Ca3Al2Te6 (R3)

Ca3Al2Te6 was built from Zn3Al2Te6 (R3; itself a constructed crystal) by replacing Zn by Ca.

Method
The geometry is from r2SCAN (our DFT code, 500 eV cutoff) under symmetry constraints. Single-point runs followed with the hybrid HSE06 (VASP). Values from PBEsol (our DFT code) follow a separate relaxation.

Computing times, on virtual CPUs of a shared AMD EPYC server
Method | k-points | One run
r2SCAN (our DFT code) | 4×4×4 | 93 s on 1 CPU
PBEsol (our DFT code) | 4×4×4 | 53 s on 1 CPU
r2SCAN+D4 (our DFT code) | 4×4×4 | 60 s on 1 CPU
mTASK (VASP) | 4×4×4 | not given
HISS (our DFT code) | 2×2×2 | 70 s on 1 CPU
HSE06 (VASP) | 2×2×2 | not given
One run is the wall time to compute the 11-atom cell from scratch, at fixed geometry with those k-points, plus any analysis of its bands, orbitals and charges, which differs between methods.

An atom moved by 1.0 Å as the cell relaxed, so its bonds may not be those that it was built with. The cell's proportions changed by 29% as it relaxed. Spin-orbit coupling is left out of the properties listed below, though the crystal holds Te.

Properties
Property | r2SCAN | HSE06 | PBEsol
Band gap (eV) | 1.16 | 1.45 | 0.94
Formation energy (eV/atom) | −1.075 | n/a | −0.852
Volume per atom (Å³) | 38.44 | n/a | 36.59
Bulk modulus (GPa) | n/a | n/a | 19
Harmonic-mean electron mass (m_e) | 0.846 | n/a | 1.132

In r2SCAN the valence edge is mainly Te p; the conduction edge is mainly Te p and Al s. mTASK in the program VASP disagrees on the band gap, giving 1.87 eV.

Stability
At 0 K, r2SCAN finds a vibration that is very soft or unstable, though PBEsol finds no imaginary vibration at the zone centre.

Structure
data_Ca3Al2Te6
_symmetry_space_group_name_H-M 'R3'
_symmetry_Int_Tables_number 146
_cell_length_a 8.665
_cell_length_b 8.665
_cell_length_c 19.509
_cell_angle_alpha 90
_cell_angle_beta 90
_cell_angle_gamma 120
loop_
_atom_site_label
_atom_site_fract_x
_atom_site_fract_y
_atom_site_fract_z
Al1 0 0 0.8194
Al2 0 0 0.4849
Ca1 0.3036 0.0023 0.0233
Te1 0 0 0.6878
Te2 0 0 0.3508
Te3 0 0 0.0895
Te4 0.4298 0.0019 0.1961